Relaxed structures from a DFT study of Sb on W's site at the 1/2⟨111⟩ edge dislocation in W (Im-3m)

They can include metastable forms and reference structures, such as a clean host or a free molecule. Learned potentials proposed many of the starting structures, and made any amorphous part.

The defect in the dipole's cell (SbW608), relaxed in PBEsol with the first 430 atoms held:
609
Lattice="39.8148 0 0 0.4843 31.2347 -2.5757 0 0 7.7272" pbc="T T T"
W 19.298 15.622 -1.289
W 0.711 15.689 -1.291
W 3.355 15.82 -1.294
W 16.659 15.759 -1.286
W 6.01 15.929 -1.294
W 14.012 15.882 -1.284
W 8.679 15.984 -1.291
W 11.351 15.967 -1.287
W 0.592 20.234 -1.29
W 3.272 20.339 -1.292
W 16.762 20.297 -1.286
W 5.967 20.417 -1.292
W 11.377 20.444 -1.288
W 14.076 20.389 -1.286
W 8.672 20.455 -1.29
W 3.152 24.807 -1.289
W 16.925 24.777 -1.291
W 5.909 24.88 -1.291
W 8.663 24.918 -1.29
W 11.415 24.911 -1.289
W 14.168 24.861 -1.289
W 40.011 29.091 -1.287
W 3.028 29.21 -1.289
W 17.08 29.177 -1.29
W 5.849 29.31 -1.29
W 14.257 29.289 -1.29
W 8.653 29.368 -1.291
W 11.45 29.361 -1.29
W 5.374 9.097 -0.057
W 7.901 9.272 -0.063
W 0.574 0.068 -0.001
W 17.627 0.074 -0.002
W 3.426 0.197 -0.001
W 14.772 0.211 -0.003
W 6.273 0.311 -0.003
W 11.928 0.324 0
W 9.102 0.365 -0.002
W 26.237 4.12 -0.001
W 29.012 4.095 0
W 31.789 4.123 0.001
W 23.455 4.192 0
W 34.573 4.195 0
W 20.657 4.295 0.002
W 37.372 4.295 -0.003
W 0.37 4.408 -0.006
W 17.84 4.415 0.005
W 3.21 4.536 -0.01
W 14.991 4.553 0.006
W 6.105 4.687 -0.01
W 12.079 4.715 -0.001
W 9.093 4.819 0
W 23.569 8.638 -0.002
W 26.292 8.576 -0.002
W 29.019 8.553 -0.001
W 31.748 8.574 0.001
W 34.474 8.634 0.002
W 20.855 8.729 0.001
W 37.193 8.722 -0.002
W 18.154 8.838 0.008
W 39.901 8.827 -0.008
W 2.76 8.949 -0.023
W 15.489 8.968 0.026
W 10.375 9.293 0.041
W 29.024 13.022 -0.001
W 31.713 13.048 0.002
W 23.664 13.137 -0.005
W 26.338 13.055 -0.004
W 34.39 13.124 0.003
W 37.052 13.234 0.002
W 21.007 13.252 -0.003
W 18.364 13.384 -0.001
W 39.701 13.363 0
W 2.523 13.502 -0.004
W 15.731 13.528 0.002
W 5.157 13.643 -0.005
W 7.801 13.742 -0.004
W 13.098 13.666 0.002
W 10.452 13.753 0
W 18.472 17.949 0.001
W 39.592 17.923 -0.003
W 2.43 18.047 -0.005
W 5.097 18.148 -0.005
W 15.82 18.071 0.002
W 7.779 18.21 -0.003
W 10.468 18.217 0
W 13.151 18.166 0.002
W 18.644 22.481 -0.005
W 2.308 22.552 -0.002
W 5.031 22.632 -0.004
W 15.933 22.578 -0.001
W 7.758 22.681 -0.003
W 10.486 22.687 -0.001
W 13.212 22.651 0
W 18.875 26.91 -0.005
W 2.158 26.983 0
W 16.072 27.02 -0.002
W 4.952 27.076 -0.002
W 7.733 27.134 -0.003
W 10.508 27.145 -0.002
W 13.285 27.104 -0.001
W 38.972 31.217 -0.001
W 12.895 9.13 0.063
W 7.845 6.914 1.249
W 22.458 2.027 1.288
W 36.509 2.071 1.286
W 19.623 2.152 1.289
W 39.346 2.193 1.285
W 2.385 2.325 1.284
W 16.77 2.29 1.288
W 13.895 2.44 1.286
W 5.261 2.468 1.286
W 8.141 2.579 1.282
W 11.014 2.568 1.288
W 28.098 6.325 1.287
W 30.85 6.332 1.288
W 22.591 6.436 1.289
W 25.346 6.362 1.287
W 33.605 6.383 1.288
W 19.829 6.534 1.292
W 36.365 6.465 1.286
W 17.058 6.646 1.3
W 39.13 6.564 1.281
W 2.091 6.674 1.271
W 4.908 6.789 1.259
W 14.248 6.765 1.31
W 11.331 6.902 1.325
W 25.418 10.831 1.284
W 28.12 10.79 1.286
W 30.826 10.796 1.288
W 33.528 10.847 1.29
W 22.728 10.913 1.284
W 36.219 10.936 1.29
W 20.054 11.022 1.287
W 38.894 11.047 1.287
W 17.401 11.149 1.293
W 1.731 11.175 1.279
W 4.355 11.326 1.27
W 14.775 11.3 1.302
W 6.958 11.479 1.267
W 9.565 11.543 1.288
W 12.173 11.461 1.306
W 22.818 15.442 1.283
W 36.124 15.464 1.291
W 20.178 15.576 1.285
W 38.766 15.598 1.287
W 1.592 15.734 1.284
W 17.539 15.714 1.289
W 14.896 15.844 1.292
W 4.239 15.86 1.281
W 12.24 15.945 1.29
W 6.899 15.955 1.283
W 9.57 15.986 1.287
W 1.483 20.271 1.284
W 17.653 20.261 1.288
W 4.169 20.369 1.283
W 6.868 20.435 1.285
W 12.278 20.431 1.289
W 14.973 20.361 1.29
W 9.574 20.457 1.287
W 1.309 24.746 1.289
W 17.845 24.745 1.283
W 4.072 24.835 1.286
W 15.086 24.836 1.286
W 6.828 24.898 1.285
W 9.58 24.921 1.286
W 12.332 24.899 1.287
W 1.141 29.131 1.288
W 18.025 29.135 1.285
W 3.97 29.246 1.286
W 6.786 29.336 1.285
W 12.383 29.343 1.285
W 15.196 29.255 1.286
W 9.586 29.374 1.285
W 3.644 8.994 2.544
W 6.228 9.16 2.504
W 8.746 9.3 2.54
W 18.579 0.028 2.575
W 1.525 0.112 2.575
W 4.377 0.238 2.574
W 15.724 0.166 2.573
W 7.218 0.338 2.571
W 12.874 0.291 2.574
W 10.042 0.362 2.574
W 27.163 4.106 2.575
W 29.937 4.099 2.576
W 32.716 4.143 2.576
W 24.384 4.164 2.575
W 35.505 4.226 2.575
W 21.591 4.258 2.577
W 38.308 4.331 2.572
W 1.313 4.449 2.568
W 18.781 4.373 2.579
W 15.946 4.505 2.583
W 4.167 4.583 2.566
W 7.089 4.737 2.574
W 13.058 4.661 2.581
W 10.076 4.81 2.566
W 24.476 8.614 2.573
W 27.2 8.563 2.574
W 29.928 8.555 2.576
W 32.656 8.59 2.577
W 21.758 8.696 2.575
W 35.381 8.661 2.577
W 19.052 8.8 2.581
W 38.098 8.755 2.572
W 0.982 8.865 2.564
W 16.375 8.921 2.593
W 13.754 9.07 2.625
W 11.222 9.255 2.642
W 27.232 13.038 2.573
W 29.921 13.024 2.576
W 24.554 13.105 2.571
W 32.607 13.068 2.578
W 21.891 13.211 2.572
W 35.28 13.158 2.579
W 19.244 13.339 2.574
W 37.936 13.276 2.577
W 0.766 13.408 2.574
W 16.608 13.479 2.577
W 3.401 13.55 2.571
W 13.976 13.623 2.578
W 6.037 13.683 2.571
W 11.336 13.732 2.577
W 8.685 13.758 2.573
W 19.353 17.905 2.576
W 0.66 17.966 2.572
W 16.705 18.033 2.577
W 3.317 18.084 2.57
W 14.043 18.138 2.578
W 5.99 18.174 2.571
W 8.675 18.219 2.573
W 11.364 18.205 2.576
W 0.498 22.487 2.577
W 16.838 22.548 2.574
W 3.215 22.581 2.572
W 14.12 22.63 2.576
W 5.939 22.653 2.572
W 8.667 22.688 2.573
W 11.395 22.68 2.575
W 3.09 27.016 2.574
W 17.005 26.986 2.572
W 5.88 27.1 2.573
W 8.658 27.144 2.573
W 11.433 27.137 2.574
W 14.212 27.08 2.574
W 20.015 31.216 2.575
W 3.022 6.712 3.841
W 5.87 6.835 3.829
W 5.223 11.382 3.842
W 7.826 11.514 3.846
W 20.57 2.109 3.864
W 37.454 2.111 3.861
W 0.48 2.236 3.86
W 17.724 2.243 3.864
W 3.342 2.372 3.86
W 14.856 2.39 3.862
W 6.223 2.512 3.862
W 11.973 2.532 3.86
W 9.099 2.584 3.859
W 26.263 6.345 3.862
W 29.015 6.322 3.863
W 31.768 6.345 3.864
W 23.51 6.408 3.863
W 34.524 6.407 3.863
W 20.75 6.499 3.866
W 37.286 6.497 3.86
W 0.238 6.599 3.854
W 17.984 6.607 3.872
W 15.193 6.724 3.884
W 8.96 6.919 3.85
W 12.319 6.864 3.899
W 26.318 10.813 3.861
W 29.022 10.786 3.862
W 31.728 10.808 3.864
W 23.624 10.882 3.859
W 34.427 10.874 3.866
W 20.943 10.983 3.861
W 37.113 10.971 3.865
W 18.283 11.105 3.866
W 39.78 11.088 3.86
W 2.609 11.222 3.852
W 15.648 11.246 3.874
W 13.041 11.413 3.883
W 10.437 11.53 3.874
W 21.058 15.53 3.86
W 37.005 15.508 3.865
W 39.646 15.643 3.862
W 18.419 15.668 3.863
W 2.473 15.778 3.858
W 15.778 15.802 3.867
W 5.124 15.897 3.857
W 13.127 15.916 3.867
W 7.788 15.974 3.86
W 10.46 15.981 3.864
W 18.542 20.222 3.863
W 2.377 20.306 3.859
W 15.868 20.331 3.865
W 5.068 20.395 3.859
W 7.77 20.447 3.861
W 13.178 20.412 3.865
W 10.476 20.453 3.863
W 2.231 24.778 3.863
W 16.005 24.808 3.861
W 4.99 24.859 3.861
W 7.746 24.911 3.861
W 10.498 24.919 3.862
W 13.25 24.882 3.862
W 18.971 29.092 3.86
W 2.086 29.171 3.863
W 16.137 29.217 3.861
W 4.91 29.28 3.861
W 13.319 29.319 3.861
W 7.72 29.356 3.861
W 10.518 29.371 3.861
W 16.676 0.12 5.149
W 5.325 0.277 5.149
W 13.822 0.253 5.149
W 8.161 0.356 5.148
W 36.438 4.259 5.149
W 39.246 4.369 5.146
W 2.259 4.491 5.142
W 5.133 4.634 5.141
W 11.078 4.768 5.137
W 25.384 8.593 5.149
W 39.001 8.79 5.146
W 1.873 8.905 5.135
W 4.513 9.043 5.108
W 7.064 9.223 5.073
W 28.128 13.027 5.149
W 25.445 13.078 5.147
W 22.777 13.173 5.147
W 20.125 13.295 5.148
W 1.645 13.455 5.149
W 4.278 13.598 5.146
W 6.918 13.717 5.147
W 38.711 17.879 5.149
W 1.544 18.008 5.147
W 4.206 18.118 5.146
W 6.884 18.195 5.147
W 17.742 22.515 5.148
W 4.122 22.608 5.147
W 6.848 22.669 5.148
W 17.939 26.949 5.147
W 6.806 27.119 5.148
W 9.583 27.148 5.149
W 15.141 27.052 5.149
W 39.438 0.025 5.15
W 2.475 0.155 5.151
W 10.984 0.347 5.151
W 25.311 4.14 5.151
W 28.088 4.098 5.151
W 30.863 4.108 5.152
W 22.524 4.224 5.152
W 33.644 4.167 5.151
W 19.72 4.334 5.154
W 16.896 4.459 5.158
W 14.028 4.606 5.156
W 8.095 4.783 5.159
W 28.11 8.556 5.15
W 30.838 8.562 5.152
W 33.565 8.611 5.153
W 22.663 8.666 5.15
W 36.287 8.69 5.151
W 19.952 8.763 5.154
W 17.263 8.878 5.163
W 14.616 9.017 5.187
W 12.057 9.2 5.225
W 9.556 9.3 5.156
W 30.817 13.033 5.152
W 33.499 13.094 5.154
W 36.167 13.195 5.154
W 38.819 13.319 5.152
W 17.486 13.431 5.151
W 14.854 13.577 5.154
W 12.218 13.703 5.154
W 9.568 13.762 5.15
W 20.233 17.86 5.15
W 17.589 17.992 5.153
W 14.932 18.106 5.154
W 9.572 18.221 5.15
W 12.259 18.189 5.153
W 1.403 22.52 5.151
W 15.027 22.606 5.151
W 9.577 22.69 5.15
W 12.304 22.668 5.151
W 1.223 26.947 5.152
W 4.022 27.047 5.15
W 12.358 27.123 5.15
W 20.968 31.17 5.151
W 35.567 2.032 6.438
W 21.515 2.067 6.44
W 18.675 2.197 6.44
W 38.399 2.151 6.436
W 1.431 2.28 6.436
W 15.814 2.339 6.439
W 4.301 2.42 6.437
W 12.933 2.49 6.436
W 7.182 2.55 6.436
W 10.057 2.582 6.439
W 27.181 6.332 6.438
W 29.933 6.325 6.439
W 24.428 6.383 6.439
W 32.686 6.362 6.44
W 35.444 6.435 6.438
W 21.671 6.467 6.441
W 38.208 6.53 6.435
W 1.163 6.636 6.426
W 18.907 6.569 6.446
W 3.961 6.749 6.413
W 6.849 6.882 6.393
W 27.219 10.799 6.437
W 29.924 10.788 6.439
W 32.629 10.825 6.441
W 21.835 10.947 6.436
W 24.52 10.855 6.435
W 35.324 10.903 6.442
W 38.005 11.008 6.439
W 0.849 11.131 6.433
W 19.167 11.063 6.44
W 16.523 11.196 6.447
W 3.483 11.273 6.424
W 6.089 11.435 6.417
W 8.694 11.537 6.429
W 21.938 15.485 6.435
W 37.886 15.553 6.44
W 16.128 6.685 6.456
W 13.293 6.811 6.466
W 10.273 6.922 6.451
W 13.906 11.357 6.457
W 11.304 11.501 6.455
W 29.906 19.7 -1.282
W 27.299 19.75 -1.303
W 32.515 19.8 -1.268
W 24.694 19.892 -1.304
W 22.073 20.046 -1.296
W 35.124 19.961 -1.277
W 37.753 20.109 -1.286
W 19.429 20.18 -1.289
W 28.148 24.29 -1.336
W 31.81 24.342 -1.262
W 25.258 24.436 -1.315
W 34.65 24.489 -1.274
W 22.449 24.558 -1.303
W 37.44 24.606 -1.276
W 0.391 24.713 -1.286
W 19.684 24.673 -1.296
W 28.529 28.654 -1.293
W 31.416 28.689 -1.291
W 25.65 28.762 -1.287
W 34.297 28.824 -1.288
W 22.768 28.914 -1.291
W 19.916 29.049 -1.291
W 37.165 28.964 -1.287
W 26.541 22.055 -0.052
W 26.38 17.541 -0.005
W 29.03 17.482 -0.001
W 31.681 17.52 0.002
W 34.321 17.638 0.002
W 23.742 17.667 -0.004
W 21.111 17.812 -0.001
W 36.955 17.782 0
W 29.054 21.945 -0.005
W 31.573 21.981 0.046
W 23.974 22.224 -0.029
W 34.111 22.184 0.032
W 36.736 22.333 0.012
W 21.329 22.365 -0.01
W 39.416 22.451 0.003
W 27.445 26.488 -0.003
W 30.539 26.494 -0.05
W 33.479 26.609 0.009
W 24.534 26.655 -0.011
W 21.689 26.788 -0.007
W 36.342 26.751 0.006
W 39.167 26.875 0.002
W 27.61 30.897 -0.001
W 30.433 30.881 0.001
W 24.767 30.998 0.002
W 33.267 30.963 -0.001
W 21.916 31.128 0.001
W 36.12 31.088 -0.002
W 25.277 1.926 1.288
W 28.079 1.872 1.289
W 30.874 1.887 1.288
W 33.684 1.962 1.288
W 25.469 15.328 1.283
W 28.135 15.262 1.285
W 30.808 15.267 1.29
W 33.473 15.343 1.292
W 28.165 19.716 1.27
W 30.779 19.722 1.307
W 25.557 19.829 1.268
W 33.388 19.842 1.307
W 22.948 19.996 1.277
W 35.998 20.011 1.296
W 20.313 20.137 1.285
W 38.636 20.151 1.288
Sb 29.501 24.34 1.282
W 26.176 24.376 1.256
W 32.792 24.385 1.318
W 23.385 24.52 1.268
W 35.581 24.528 1.305
W 20.602 24.637 1.279
W 38.364 24.643 1.294
W 26.602 28.727 1.286
W 29.489 28.652 1.289
W 32.378 28.733 1.29
W 23.724 28.866 1.286
W 35.256 28.872 1.288
W 20.865 29.004 1.285
W 38.116 29.007 1.289
W 27.371 21.972 2.532
W 24.837 22.171 2.541
W 27.262 17.512 2.573
W 29.914 17.484 2.576
W 24.622 17.622 2.572
W 32.563 17.553 2.58
W 35.201 17.684 2.578
W 21.989 17.764 2.574
W 37.833 17.831 2.575
W 29.888 21.948 2.589
W 32.404 22.066 2.627
W 34.976 22.237 2.601
W 22.217 22.321 2.561
W 19.542 22.442 2.57
W 37.625 22.376 2.583
W 28.438 26.488 2.625
W 31.53 26.494 2.58
W 25.495 26.601 2.565
W 22.632 26.745 2.567
W 34.441 26.663 2.586
W 37.286 26.793 2.58
W 19.808 26.872 2.571
W 40.104 26.912 2.577
W 28.551 30.88 2.574
W 31.374 30.899 2.577
W 25.718 30.958 2.577
W 34.218 31.003 2.574
W 22.866 31.084 2.576
W 37.07 31.131 2.574
W 26.429 19.788 3.844
W 27.158 24.333 3.837
W 24.316 24.48 3.848
W 21.526 24.598 3.849
W 26.212 1.903 3.864
W 29.01 1.869 3.864
W 31.809 1.906 3.863
W 23.399 1.992 3.863
W 34.623 1.996 3.864
W 26.357 15.3 3.858
W 29.026 15.257 3.862
W 31.698 15.285 3.866
W 23.701 15.4 3.858
W 34.358 15.379 3.869
W 29.039 19.698 3.86
W 31.645 19.76 3.88
W 23.822 19.946 3.852
W 34.251 19.907 3.879
W 21.195 20.093 3.859
W 36.874 20.062 3.869
W 39.521 20.193 3.862
W 30.827 24.293 3.911
W 33.709 24.444 3.889
W 36.517 24.567 3.876
W 18.763 24.709 3.859
W 39.284 24.679 3.868
W 27.564 28.683 3.867
W 30.45 28.656 3.87
W 24.683 28.817 3.862
W 33.33 28.768 3.862
W 36.212 28.92 3.865
W 21.817 28.959 3.861
W 39.064 29.05 3.865
W 28.144 17.491 5.149
W 25.5 17.58 5.148
W 22.867 17.717 5.148
W 28.228 21.947 5.107
W 25.702 22.114 5.107
W 23.102 22.276 5.132
W 20.438 22.403 5.143
W 26.47 26.546 5.145
W 23.582 26.701 5.144
W 20.747 26.831 5.145
W 32.323 30.931 5.149
W 35.168 31.044 5.149
W 30.799 17.497 5.154
W 33.443 17.594 5.153
W 36.077 17.735 5.153
W 30.714 21.956 5.202
W 33.244 22.128 5.193
W 35.85 22.289 5.168
W 38.517 22.414 5.157
W 29.488 26.391 5.151
W 32.505 26.554 5.157
W 35.392 26.708 5.157
W 38.228 26.835 5.155
W 26.662 30.927 5.153
W 29.491 30.87 5.151
W 23.819 31.039 5.153
W 38.023 31.175 5.15
W 27.146 1.884 6.44
W 29.941 1.873 6.439
W 32.744 1.93 6.439
W 24.337 1.959 6.439
W 27.245 15.276 6.436
W 29.917 15.259 6.439
W 32.586 15.312 6.444
W 24.584 15.363 6.433
W 35.242 15.419 6.443
